Relaxed structures from a DFT study of interstitial F at the coherent twin boundary on (112) in W (Im-3m)

They can include metastable forms and reference structures, such as a clean host or a free molecule. Learned potentials proposed many of the starting structures, and made any amorphous part.

A guest at one site (FW168), relaxed in r2SCAN with the slip held:
169
Lattice="0 -8.9631 0 8.2331 4.4815 0 0 0 36.4246" pbc="T T T"
W 0.917 -6.737 1.232
W 3.662 -6.737 1.232
W 0.918 -2.255 1.232
W 3.662 -2.256 1.231
W 6.406 -2.255 1.232
W 6.406 2.226 1.232
W 0.004 -4.495 2.524
W 2.749 -4.495 2.524
W 5.493 -4.494 2.525
W 0.004 -0.013 2.524
W 2.749 -0.013 2.524
W 5.493 -0.013 2.524
W 1.837 -6.731 3.816
W 1.837 -2.249 3.816
W 4.582 -2.25 3.817
W 7.326 -2.249 3.816
W 4.582 2.232 3.816
W 7.326 2.232 3.816
W 0.926 -4.484 5.1
W 3.67 -4.484 5.1
W 6.415 -4.484 5.1
W 0.926 -0.003 5.099
W 3.67 -0.002 5.1
W 6.414 -0.002 5.1
W -0.001 -6.716 6.396
W 2.743 -6.716 6.396
W -0.001 -2.235 6.396
W 2.744 -2.235 6.396
W 5.488 -2.235 6.396
W 5.488 2.247 6.396
W 1.834 -4.464 7.657
W 4.579 -4.464 7.656
W 7.322 -4.464 7.657
W 1.834 0.017 7.657
W 4.578 0.017 7.657
W 7.323 0.017 7.657
W 0.899 -6.685 9.022
W 3.644 -6.685 9.022
W 0.898 -2.203 9.022
W 3.644 -2.204 9.022
W 6.388 -2.204 9.022
W 6.388 2.278 9.022
W 1.834 -4.464 10.388
W 4.579 -4.464 10.388
W 7.322 -4.464 10.388
W 1.834 0.017 10.388
W 4.578 0.017 10.388
W 7.323 0.017 10.388
W -0.001 -6.716 11.649
W 2.743 -6.716 11.649
W -0.001 -2.235 11.649
W 2.744 -2.235 11.648
W 5.488 -2.235 11.649
W 5.488 2.247 11.649
W 0.926 -4.484 12.945
W 3.67 -4.484 12.945
W 6.415 -4.484 12.945
W 0.926 -0.003 12.946
W 3.67 -0.002 12.945
W 6.414 -0.002 12.945
W 1.837 -6.731 14.229
W 1.837 -2.249 14.229
W 4.582 -2.25 14.228
W 7.326 -2.249 14.229
W 4.582 2.232 14.229
W 7.326 2.232 14.229
W 0.004 -4.495 15.521
W 2.749 -4.495 15.521
W 5.493 -4.494 15.52
W 0.004 -0.013 15.521
W 2.749 -0.013 15.521
W 5.493 -0.013 15.521
W 0.917 -6.737 16.813
W 3.662 -6.737 16.813
W 0.918 -2.255 16.813
W 3.662 -2.256 16.814
W 6.406 -2.255 16.813
W 6.406 2.226 16.813
W 1.829 -4.497 18.103
W 4.576 -4.497 18.104
W 7.319 -4.496 18.104
W 1.831 -0.015 18.104
W 4.575 -0.015 18.104
W 7.32 -0.014 18.103
W 0 -6.735 19.397
W 2.745 -6.736 19.396
W 0 -2.253 19.396
W 2.745 -2.253 19.394
W 5.49 -2.251 19.395
W 5.49 2.226 19.397
W 0.912 -4.49 20.684
W 3.661 -4.492 20.676
W 6.401 -4.493 20.688
W 0.911 -0.006 20.687
W 3.657 -0.009 20.689
W 6.399 -0.007 20.686
W 1.827 -6.726 21.98
W 1.825 -2.237 21.971
W 4.571 -2.246 21.979
W 7.309 -2.244 21.982
W 4.568 2.236 21.986
W 7.312 2.24 21.981
W 2.743 -4.47 23.237
W 5.479 -4.484 23.27
W 8.218 -4.475 23.263
W 2.736 0.004 23.273
W 5.481 0.003 23.263
W 8.215 0 23.257
W 0.898 -6.72 24.539
W 0.907 -2.199 24.548
W 3.657 -6.711 24.586
W 3.676 -2.21 24.563
W 6.399 -2.24 24.565
W 6.399 2.242 24.573
W 1.865 -4.31 25.675
W 4.555 -4.468 25.849
W 7.29 -4.489 25.849
W 1.814 0.026 25.843
W 4.582 -0.002 25.83
W 7.273 0.009 25.834
W 2.956 -6.862 27.235
F 1.44 -5.52 27.235
W 8.068 -2.382 27.235
W 0.046 -2.256 27.235
W 2.748 -2.15 27.235
W 5.464 -2.225 27.235
W 5.554 2.255 27.235
W 4.555 -4.468 28.62
W 7.29 -4.489 28.621
W 1.814 0.026 28.627
W 4.582 -0.002 28.639
W 7.273 0.009 28.636
W 1.865 -4.31 28.794
W 0.898 -6.72 29.93
W 3.657 -6.711 29.884
W 0.907 -2.199 29.922
W 3.676 -2.21 29.906
W 6.399 -2.24 29.904
W 6.399 2.242 29.896
W 2.743 -4.47 31.232
W 5.479 -4.484 31.199
W 8.218 -4.475 31.206
W 2.736 0.004 31.197
W 5.481 0.003 31.207
W 8.215 0 31.212
W 1.827 -6.726 32.489
W 1.825 -2.237 32.499
W 4.571 -2.246 32.49
W 7.309 -2.244 32.487
W 4.568 2.236 32.483
W 7.312 2.24 32.488
W 0.912 -4.49 33.785
W 3.661 -4.492 33.793
W 6.401 -4.493 33.781
W 0.911 -0.006 33.782
W 3.657 -0.009 33.78
W 6.399 -0.007 33.784
W 0 -6.735 35.072
W 2.745 -6.736 35.073
W 0 -2.253 35.073
W 2.745 -2.253 35.075
W 5.49 -2.251 35.074
W 5.49 2.226 35.073
W 1.829 -4.497 36.366
W 4.576 -4.497 36.366
W 7.319 -4.496 36.365
W 1.831 -0.015 36.365
W 4.575 -0.015 36.365
W 7.32 -0.014 36.367

A guest at one site (FW168), relaxed in r2SCAN with the slip held:
169
Lattice="0 -8.9631 0 8.2331 4.4815 0 0 0 36.4246" pbc="T T T"
W 0.916 -6.727 1.222
W 3.66 -6.727 1.222
W 0.916 -2.245 1.222
W 3.66 -2.246 1.222
W 6.404 -2.245 1.223
W 6.405 2.236 1.223
W 0.003 -4.486 2.515
W 2.747 -4.485 2.516
W 5.492 -4.485 2.516
W 0.003 -0.004 2.515
W 2.748 -0.004 2.515
W 5.492 -0.004 2.516
W 1.836 -6.725 3.809
W 1.836 -2.244 3.809
W 4.581 -2.243 3.809
W 7.325 -2.243 3.809
W 4.58 2.238 3.809
W 7.325 2.238 3.809
W 0.925 -4.482 5.095
W 3.67 -4.482 5.094
W 6.414 -4.482 5.094
W 0.925 -0.001 5.093
W 3.669 -0.001 5.094
W 6.414 -0.001 5.094
W -0.001 -6.721 6.391
W 2.744 -6.72 6.391
W -0.001 -2.239 6.392
W 2.744 -2.239 6.391
W 5.488 -2.239 6.391
W 5.489 2.243 6.391
W 1.835 -4.476 7.652
W 4.579 -4.476 7.653
W 7.324 -4.476 7.653
W 1.835 0.005 7.653
W 4.58 0.005 7.653
W 7.324 0.005 7.653
W 0.903 -6.711 9.02
W 3.647 -6.711 9.02
W 0.903 -2.229 9.02
W 3.648 -2.229 9.02
W 6.391 -2.229 9.02
W 6.391 2.252 9.02
W 1.835 -4.476 10.388
W 4.579 -4.476 10.387
W 7.324 -4.476 10.387
W 1.835 0.005 10.387
W 4.58 0.005 10.387
W 7.324 0.005 10.388
W -0.001 -6.721 11.649
W 2.744 -6.72 11.649
W -0.001 -2.239 11.649
W 2.744 -2.239 11.649
W 5.488 -2.239 11.649
W 5.489 2.243 11.649
W 0.925 -4.482 12.946
W 3.67 -4.482 12.947
W 6.414 -4.482 12.947
W 0.925 -0.001 12.947
W 3.669 -0.001 12.947
W 6.414 -0.001 12.946
W 1.836 -6.725 14.231
W 1.836 -2.244 14.231
W 4.581 -2.243 14.231
W 7.325 -2.243 14.232
W 4.58 2.238 14.231
W 7.325 2.238 14.232
W 0.003 -4.486 15.525
W 2.747 -4.485 15.524
W 5.492 -4.485 15.525
W 0.003 -0.004 15.525
W 2.748 -0.004 15.525
W 5.492 -0.004 15.525
W 0.916 -6.727 16.819
W 3.66 -6.727 16.818
W 0.916 -2.245 16.819
W 3.66 -2.246 16.818
W 6.404 -2.245 16.818
W 6.405 2.236 16.818
W 1.827 -4.486 18.111
W 4.573 -4.486 18.11
W 7.317 -4.486 18.112
W 1.828 -0.005 18.11
W 4.575 -0.004 18.11
W 7.318 -0.005 18.109
W 0 -6.726 19.403
W 2.742 -6.727 19.404
W 0 -2.245 19.403
W 2.743 -2.244 19.403
W 5.488 -2.243 19.403
W 5.488 2.235 19.403
W 0.913 -4.484 20.696
W 3.658 -4.485 20.689
W 6.401 -4.484 20.693
W 0.911 -0.002 20.698
W 3.652 -0.004 20.692
W 6.402 -0.003 20.697
W 1.825 -6.723 21.991
W 1.824 -2.243 21.993
W 4.567 -2.244 21.988
W 7.313 -2.241 21.993
W 4.566 2.243 21.987
W 7.313 2.241 21.99
W 5.464 0.002 23.249
W 2.746 -4.48 23.268
W 5.481 -4.475 23.274
W 8.225 -4.482 23.274
W 2.733 0.002 23.278
W 8.226 0.002 23.292
W 0.919 -6.72 24.582
W 3.664 -6.73 24.576
W 0.914 -2.239 24.588
W 3.668 -2.223 24.574
W 6.397 -2.236 24.576
W 6.391 2.245 24.567
W 7.18 0.026 25.748
W 1.966 -4.452 25.781
W 7.312 -4.488 25.848
W 1.82 0 25.84
W 4.552 0.009 25.845
W 4.581 -4.472 25.854
W 2.793 -6.751 27.233
F 0.371 -4.78 27.233
W 8.222 -2.429 27.233
W 2.749 -2.197 27.233
W 5.495 -2.23 27.233
W 5.501 2.262 27.233
W 8.209 2.353 27.233
W 4.581 -4.472 28.611
W 7.312 -4.488 28.617
W 1.82 0 28.625
W 4.552 0.009 28.62
W 1.966 -4.452 28.685
W 7.18 0.026 28.717
W 0.919 -6.72 29.883
W 3.664 -6.73 29.889
W 0.914 -2.239 29.877
W 3.668 -2.223 29.891
W 6.397 -2.236 29.889
W 6.391 2.245 29.898
W 2.746 -4.48 31.197
W 5.481 -4.475 31.191
W 8.225 -4.482 31.191
W 2.733 0.002 31.187
W 5.464 0.002 31.216
W 8.226 0.002 31.174
W 1.825 -6.723 32.475
W 1.824 -2.243 32.472
W 4.567 -2.244 32.477
W 7.313 -2.241 32.473
W 4.566 2.243 32.478
W 7.313 2.241 32.475
W 0.913 -4.484 33.769
W 3.658 -4.485 33.776
W 6.401 -4.484 33.772
W 0.911 -0.002 33.768
W 3.652 -0.004 33.773
W 6.402 -0.003 33.769
W 0 -6.726 35.062
W 2.742 -6.727 35.062
W 0 -2.245 35.062
W 2.743 -2.244 35.062
W 5.488 -2.243 35.062
W 5.488 2.235 35.062
W 1.827 -4.486 36.355
W 4.573 -4.486 36.355
W 7.317 -4.486 36.354
W 1.828 -0.005 36.355
W 4.575 -0.004 36.355
W 7.318 -0.005 36.356

A guest at one site (FW168), relaxed in r2SCAN with the slip held:
169
Lattice="0 -8.9631 0 8.2331 4.4815 0 0 0 36.4246" pbc="T T T"
W 0.915 -6.722 1.226
W 3.658 -6.723 1.226
W 0.914 -2.241 1.226
W 3.658 -2.241 1.225
W 6.403 -2.241 1.226
W 6.403 2.241 1.225
W 0 -8.962 2.517
W -0.001 -4.48 2.517
W 2.744 -4.48 2.518
W 5.488 -4.48 2.517
W 2.744 0.001 2.518
W 5.488 0.001 2.517
W 1.83 -6.719 3.81
W 1.831 -2.238 3.81
W 4.575 -2.238 3.811
W 7.319 -2.238 3.811
W 4.575 2.243 3.81
W 7.319 2.243 3.81
W 0.918 -4.477 5.094
W 3.662 -4.477 5.094
W 6.406 -4.477 5.094
W 0.918 0.004 5.094
W 3.662 0.005 5.094
W 6.406 0.005 5.094
W 2.734 -6.716 6.391
W 2.734 -2.234 6.391
W 5.478 -2.234 6.391
W 8.223 -2.234 6.391
W 5.478 2.247 6.391
W 8.223 2.247 6.391
W 1.822 -4.473 7.652
W 4.566 -4.472 7.651
W 7.31 -4.473 7.651
W 1.822 0.009 7.652
W 4.566 0.008 7.652
W 7.311 0.008 7.651
W 0.89 -6.709 9.017
W 3.633 -6.709 9.016
W 0.889 -2.228 9.015
W 3.634 -2.228 9.016
W 6.379 -2.228 9.016
W 6.379 2.253 9.016
W 1.84 -4.48 10.385
W 4.584 -4.481 10.385
W 7.329 -4.481 10.384
W 1.84 0.001 10.384
W 4.584 0.001 10.385
W 7.328 0.001 10.384
W 0.006 -6.728 11.644
W 2.751 -6.728 11.644
W 0.006 -2.246 11.644
W 2.75 -2.246 11.644
W 5.494 -2.246 11.644
W 5.495 2.235 11.644
W 0.935 -4.492 12.941
W 3.68 -4.491 12.941
W 6.424 -4.491 12.942
W 0.935 -0.009 12.941
W 3.68 -0.009 12.941
W 6.424 -0.01 12.941
W 1.847 -6.734 14.225
W 1.848 -2.254 14.225
W 4.591 -2.254 14.225
W 7.336 -2.253 14.225
W 4.592 2.228 14.225
W 7.336 2.228 14.225
W 0.015 -4.496 15.518
W 2.758 -4.496 15.518
W 5.503 -4.496 15.517
W 0.015 -0.014 15.518
W 2.759 -0.015 15.518
W 5.504 -0.015 15.517
W 0.925 -6.737 16.81
W 3.671 -6.737 16.81
W 0.927 -2.256 16.81
W 3.671 -2.255 16.81
W 6.415 -2.255 16.808
W 6.415 2.226 16.811
W 1.838 -4.493 18.103
W 4.582 -4.493 18.102
W 7.326 -4.495 18.101
W 1.838 -0.015 18.101
W 4.583 -0.015 18.102
W 7.326 -0.013 18.103
W 0.006 -6.732 19.392
W 2.75 -6.732 19.389
W 0.004 -2.254 19.395
W 2.747 -2.251 19.397
W 5.493 -2.252 19.393
W 5.493 2.232 19.395
W 0.914 -4.488 20.689
W 3.657 -4.489 20.687
W 6.403 -4.49 20.685
W 0.911 -0.01 20.68
W 3.657 -0.003 20.683
W 6.398 -0.006 20.686
W 1.827 -6.73 21.965
W 1.825 -2.239 21.983
W 4.568 -2.239 21.976
W 7.305 -2.237 21.976
W 4.563 2.244 21.984
W 7.307 2.236 21.978
W 2.735 -4.47 23.271
W 5.473 -4.461 23.262
W 2.724 -0.01 23.261
W 5.458 0.013 23.263
W 8.205 0.015 23.252
W 8.217 4.472 23.259
W 0.949 -6.807 24.473
W 6.358 -2.232 24.548
W 3.637 -6.695 24.579
W 0.893 -2.245 24.584
W 3.664 -2.205 24.561
W 6.366 2.294 24.564
W 2.009 -4.342 25.84
W 4.464 0.038 25.847
W 7.309 -4.457 25.852
W 4.594 -4.445 25.862
W 1.774 0.013 25.852
W 7.011 0.196 25.894
F 0.37 -5.551 25.986
W 0.018 -2.221 27.249
W 2.764 -2.194 27.238
W 5.509 -2.212 27.247
W 2.815 -6.718 27.289
W 5.501 2.274 27.28
W 0.006 -6.865 27.5
W 1.826 -4.478 28.632
W 4.564 -4.467 28.609
W 1.856 -0.007 28.634
W 4.596 -0.005 28.613
W 7.304 -4.502 28.654
W 7.33 0.001 28.662
W 0.93 -6.736 29.925
W 3.67 -6.723 29.895
W 0.926 -2.237 29.891
W 3.674 -2.24 29.894
W 6.395 -2.25 29.925
W 6.409 2.239 29.895
W 2.743 -4.485 31.191
W 5.481 -4.489 31.196
W 0.001 -0.011 31.208
W 2.75 -0.003 31.194
W 5.487 -0.005 31.197
W 8.231 0 31.201
W 1.835 -6.725 32.49
W 1.829 -2.245 32.478
W 4.569 -2.246 32.485
W 7.318 -2.246 32.486
W 4.575 2.238 32.48
W 7.318 2.236 32.483
W 0.916 -4.484 33.776
W 3.661 -4.484 33.774
W 6.404 -4.485 33.775
W 0.918 -0.005 33.778
W 3.66 -0.006 33.775
W 6.403 -0.004 33.774
W 0 -6.725 35.07
W 2.746 -6.725 35.068
W 0.001 -2.243 35.066
W 2.746 -2.243 35.068
W 5.49 -2.243 35.067
W 5.489 2.238 35.066
W 1.83 -4.484 36.359
W 4.574 -4.484 36.358
W 7.319 -4.483 36.359
W 1.83 -0.001 36.358
W 4.575 -0.001 36.359
W 7.318 -0.001 36.359

A guest at one site (FW168), relaxed in r2SCAN with the slip held:
169
Lattice="0 -8.9631 0 8.2331 4.4815 0 0 0 36.4246" pbc="T T T"
W 0.925 -6.728 1.235
W 3.67 -6.726 1.248
W 0.921 -2.247 1.236
W 3.663 -2.245 1.243
W 6.41 -2.245 1.24
W 6.412 2.235 1.24
W 0.011 -4.486 2.53
W 2.753 -4.486 2.531
W 5.5 -4.485 2.531
W 0.012 -0.005 2.531
W 2.754 -0.007 2.531
W 5.499 -0.008 2.532
W 1.841 -6.726 3.827
W 1.842 -2.244 3.825
W 4.587 -2.245 3.825
W 7.333 -2.245 3.825
W 4.587 2.236 3.825
W 7.331 2.236 3.823
W 0.93 -4.484 5.109
W 3.675 -4.483 5.108
W 6.42 -4.483 5.109
W 0.931 -0.003 5.108
W 3.675 -0.002 5.109
W 6.42 -0.003 5.109
W 0.001 -6.721 6.407
W 2.746 -6.721 6.406
W 0.002 -2.24 6.406
W 2.747 -2.24 6.406
W 5.491 -2.24 6.406
W 5.491 2.241 6.406
W 1.837 -4.477 7.666
W 4.58 -4.477 7.666
W 7.326 -4.477 7.666
W 1.837 0.005 7.665
W 4.58 0.005 7.666
W 7.325 0.004 7.667
W 0.895 -6.711 9.033
W 3.639 -6.711 9.032
W 0.894 -2.23 9.033
W 3.638 -2.229 9.033
W 6.383 -2.23 9.033
W 6.383 2.252 9.033
W 1.83 -4.475 10.399
W 4.575 -4.475 10.399
W 7.319 -4.475 10.4
W 1.83 0.007 10.399
W 4.575 0.006 10.399
W 7.319 0.006 10.4
W 2.741 -6.718 11.66
W 2.74 -2.237 11.66
W 5.485 -2.237 11.66
W 8.229 -2.237 11.66
W 5.485 2.244 11.66
W 8.229 2.245 11.66
W 0.924 -4.48 12.958
W 3.668 -4.48 12.957
W 6.413 -4.48 12.957
W 0.924 0.002 12.957
W 3.668 0.002 12.957
W 6.413 0.002 12.957
W 1.836 -6.722 14.241
W 1.836 -2.241 14.241
W 4.58 -2.241 14.241
W 7.325 -2.241 14.241
W 4.58 2.241 14.241
W 7.325 2.241 14.241
W 0.004 -4.483 15.534
W 2.749 -4.483 15.534
W 5.493 -4.483 15.534
W 0.004 -0.002 15.534
W 2.749 -0.001 15.534
W 5.493 -0.001 15.534
W 0.917 -6.724 16.826
W 3.662 -6.724 16.826
W 0.917 -2.243 16.826
W 3.662 -2.243 16.826
W 6.406 -2.243 16.826
W 6.406 2.238 16.826
W 1.831 -4.484 18.118
W 4.575 -4.484 18.118
W 7.32 -4.484 18.118
W 1.831 -0.003 18.118
W 4.576 -0.002 18.119
W 7.32 -0.003 18.118
W 0.001 -6.725 19.409
W 2.744 -6.725 19.409
W 0 -2.244 19.41
W 2.745 -2.244 19.41
W 5.489 -2.243 19.41
W 5.489 2.238 19.41
W 0.913 -4.484 20.702
W 3.657 -4.484 20.703
W 6.401 -4.484 20.701
W 0.913 -0.003 20.701
W 3.658 -0.003 20.701
W 6.402 -0.003 20.703
W 1.824 -6.724 21.993
W 1.824 -2.243 21.996
W 4.568 -2.242 21.995
W 7.311 -2.242 21.992
W 4.569 2.239 21.994
W 7.313 2.238 21.996
W 2.736 -4.482 23.281
W 5.48 -4.482 23.28
W 8.222 -4.484 23.276
W 2.736 -0.001 23.276
W 5.478 -0.001 23.281
W 8.223 0.001 23.282
W 0.914 -6.718 24.564
W 3.662 -6.722 24.576
W 0.917 -2.244 24.58
W 3.658 -2.243 24.579
W 6.403 -2.239 24.575
W 6.403 2.24 24.578
W 4.575 -4.478 25.841
W 7.317 -4.484 25.838
W 1.826 0.003 25.822
W 4.566 -0.001 25.846
W 7.307 0.009 25.841
W 1.83 -4.483 25.851
W 0.007 -6.717 27.173
W 2.759 -6.717 27.174
W 0.002 -2.232 27.206
W 2.758 -2.238 27.211
W 5.493 -2.234 27.211
W 5.489 2.247 27.207
W 1.84 -0.027 28.545
W 1.812 -4.462 28.595
W 4.54 -4.484 28.576
W 7.276 -4.49 28.578
W 4.564 0.013 28.586
W 7.302 0.003 28.581
W 0.976 -6.807 29.606
W 6.354 -2.257 29.831
W 0.904 -2.204 29.845
W 6.365 2.274 29.843
W 3.653 -6.718 29.86
W 3.653 -2.235 29.861
W 8.144 0.235 31.113
W 5.462 -4.487 31.162
W 2.757 -4.445 31.172
W 2.728 -0.003 31.163
W 5.467 -0.002 31.168
W 8.199 4.46 31.153
F 0.454 -6.155 31.448
W 1.824 -2.227 32.475
W 4.535 -2.243 32.479
W 4.591 2.237 32.478
W 7.308 2.279 32.472
W 1.989 -6.802 32.592
W 7.143 -2.296 32.595
W 0.925 -4.454 33.799
W 3.656 -4.474 33.783
W 6.38 -4.491 33.792
W 0.908 -0.003 33.774
W 3.678 -0.023 33.788
W 6.402 0.006 33.772
W 0.005 -6.722 35.079
W 2.767 -6.73 35.095
W 5.475 -2.25 35.102
W 0.002 -2.239 35.075
W 2.748 -2.242 35.07
W 5.499 2.23 35.079
W 1.835 -4.483 36.37
W 4.578 -4.489 36.373
W 7.323 -4.487 36.371
W 1.836 -0.006 36.368
W 4.58 -0.004 36.371
W 7.321 -0.007 36.371

A guest at one site (FW168), relaxed in r2SCAN with the slip held:
169
Lattice="0 -8.9631 0 8.2331 4.4815 0 0 0 36.4246" pbc="T T T"
W 0.918 -6.724 1.214
W 3.663 -6.723 1.214
W 0.918 -2.242 1.214
W 3.663 -2.242 1.214
W 6.407 -2.242 1.214
W 6.407 2.24 1.214
W 0.005 -4.483 2.506
W 2.749 -4.482 2.505
W 5.494 -4.482 2.506
W 0.005 -0.001 2.506
W 2.749 -0.001 2.506
W 5.494 -0.001 2.506
W 1.836 -6.723 3.799
W 1.836 -2.241 3.799
W 4.581 -2.241 3.799
W 7.325 -2.241 3.799
W 4.581 2.24 3.799
W 7.325 2.24 3.798
W 0.923 -4.481 5.082
W 3.668 -4.481 5.082
W 6.412 -4.481 5.082
W 0.923 0 5.082
W 3.668 0 5.083
W 6.412 0 5.082
W 2.739 -6.721 6.379
W 2.738 -2.24 6.379
W 5.483 -2.24 6.379
W 8.228 -2.24 6.379
W 5.483 2.242 6.379
W 8.228 2.242 6.379
W 1.827 -4.479 7.639
W 4.572 -4.48 7.639
W 7.317 -4.48 7.639
W 1.827 0.002 7.639
W 4.571 0.002 7.639
W 7.316 0.002 7.64
W 0.887 -6.718 9.006
W 3.632 -6.718 9.004
W 0.887 -2.237 9.006
W 3.632 -2.237 9.005
W 6.376 -2.237 9.005
W 6.376 2.245 9.006
W 1.828 -4.482 10.372
W 4.572 -4.481 10.372
W 7.316 -4.482 10.372
W 1.828 -0.001 10.372
W 4.574 -0.001 10.373
W 7.318 0 10.373
W 2.738 -6.725 11.631
W 2.74 -2.243 11.633
W 5.484 -2.242 11.632
W 8.228 -2.244 11.631
W 5.483 2.238 11.632
W 8.228 2.238 11.633
W 0.924 -4.485 12.93
W 3.668 -4.485 12.929
W 6.413 -4.484 12.929
W 0.923 -0.004 12.929
W 3.667 -0.006 12.928
W 6.414 -0.007 12.928
W 1.836 -6.728 14.211
W 1.835 -2.249 14.215
W 4.58 -2.247 14.216
W 7.322 -2.247 14.212
W 4.584 2.236 14.204
W 7.324 2.237 14.214
W 2.748 -4.487 15.507
W 5.49 -4.488 15.512
W 0.003 -0.009 15.508
W 2.747 -0.013 15.499
W 5.492 -0.003 15.507
W 8.23 -0.006 15.507
W 0.906 -6.725 16.79
W 3.668 -6.737 16.775
W 0.911 -2.251 16.801
W 3.665 -2.243 16.807
W 6.409 -2.246 16.799
W 6.406 2.24 16.809
W 1.813 -4.469 18.066
W 4.575 -4.479 18.103
W 7.313 -4.47 18.099
W 1.828 -0.03 18.081
W 4.594 -0.028 18.088
W 7.31 0.003 18.092
W 2.807 -6.871 19.23
W 8.199 -2.251 19.38
W 2.745 -2.24 19.407
W 5.508 -2.211 19.398
W 5.484 2.252 19.41
W 8.211 2.274 19.402
F 2.274 -5.613 20.713
W 6.433 -4.465 20.725
W 0.733 -4.318 20.721
W 3.832 -4.327 20.716
W 0.922 0.004 20.714
W 3.65 0.002 20.721
W 6.37 0.018 20.711
W 1.825 -2.236 22.031
W 4.591 -2.209 22.036
W 7.321 -2.228 22.028
W 7.295 2.273 22.041
W 4.601 2.234 22.057
W 1.769 -6.865 22.217
W 5.487 -4.474 23.339
W 2.741 -0.027 23.349
W 5.488 0.013 23.329
W 8.226 0.006 23.328
W 8.207 4.459 23.341
W 2.749 -4.471 23.363
W 3.674 -6.721 24.649
W 0.913 -2.238 24.627
W 3.668 -2.244 24.633
W 6.406 -2.235 24.625
W 6.401 2.242 24.635
W 0.911 -6.733 24.669
W 1.826 -4.476 25.897
W 4.576 -4.479 25.896
W 7.315 -4.478 25.896
W 1.827 -0.009 25.907
W 4.57 -0.005 25.896
W 7.315 0.001 25.89
W 0.002 -6.716 27.268
W 2.75 -6.72 27.267
W 0.005 -2.235 27.262
W 2.752 -2.238 27.264
W 5.493 -2.235 27.261
W 5.497 2.243 27.265
W 1.823 -4.479 28.629
W 4.569 -4.48 28.629
W 7.312 -4.48 28.629
W 1.823 0.001 28.634
W 4.566 0.003 28.629
W 7.31 0.004 28.627
W 0.915 -6.721 29.893
W 3.66 -6.721 29.893
W 0.915 -2.24 29.891
W 3.66 -2.24 29.891
W 6.403 -2.239 29.89
W 6.405 2.241 29.891
W 2.736 -4.481 31.187
W 5.48 -4.481 31.187
W 8.223 -4.481 31.188
W 2.735 0 31.188
W 5.48 0 31.188
W 8.224 0 31.187
W 1.825 -6.723 32.471
W 1.825 -2.241 32.471
W 4.569 -2.241 32.471
W 7.314 -2.241 32.471
W 4.57 2.24 32.471
W 7.314 2.24 32.471
W 0.914 -4.482 33.764
W 3.659 -4.482 33.764
W 6.403 -4.482 33.764
W 0.914 -0.001 33.764
W 3.659 -0.001 33.764
W 6.403 -0.001 33.764
W 0.002 -6.723 35.056
W 2.746 -6.723 35.056
W 0.002 -2.242 35.056
W 2.746 -2.242 35.056
W 5.491 -2.242 35.056
W 5.491 2.24 35.056
W 1.833 -4.483 36.347
W 4.577 -4.483 36.347
W 7.321 -4.483 36.347
W 1.833 -0.001 36.347
W 4.577 -0.001 36.347
W 7.322 -0.001 36.347
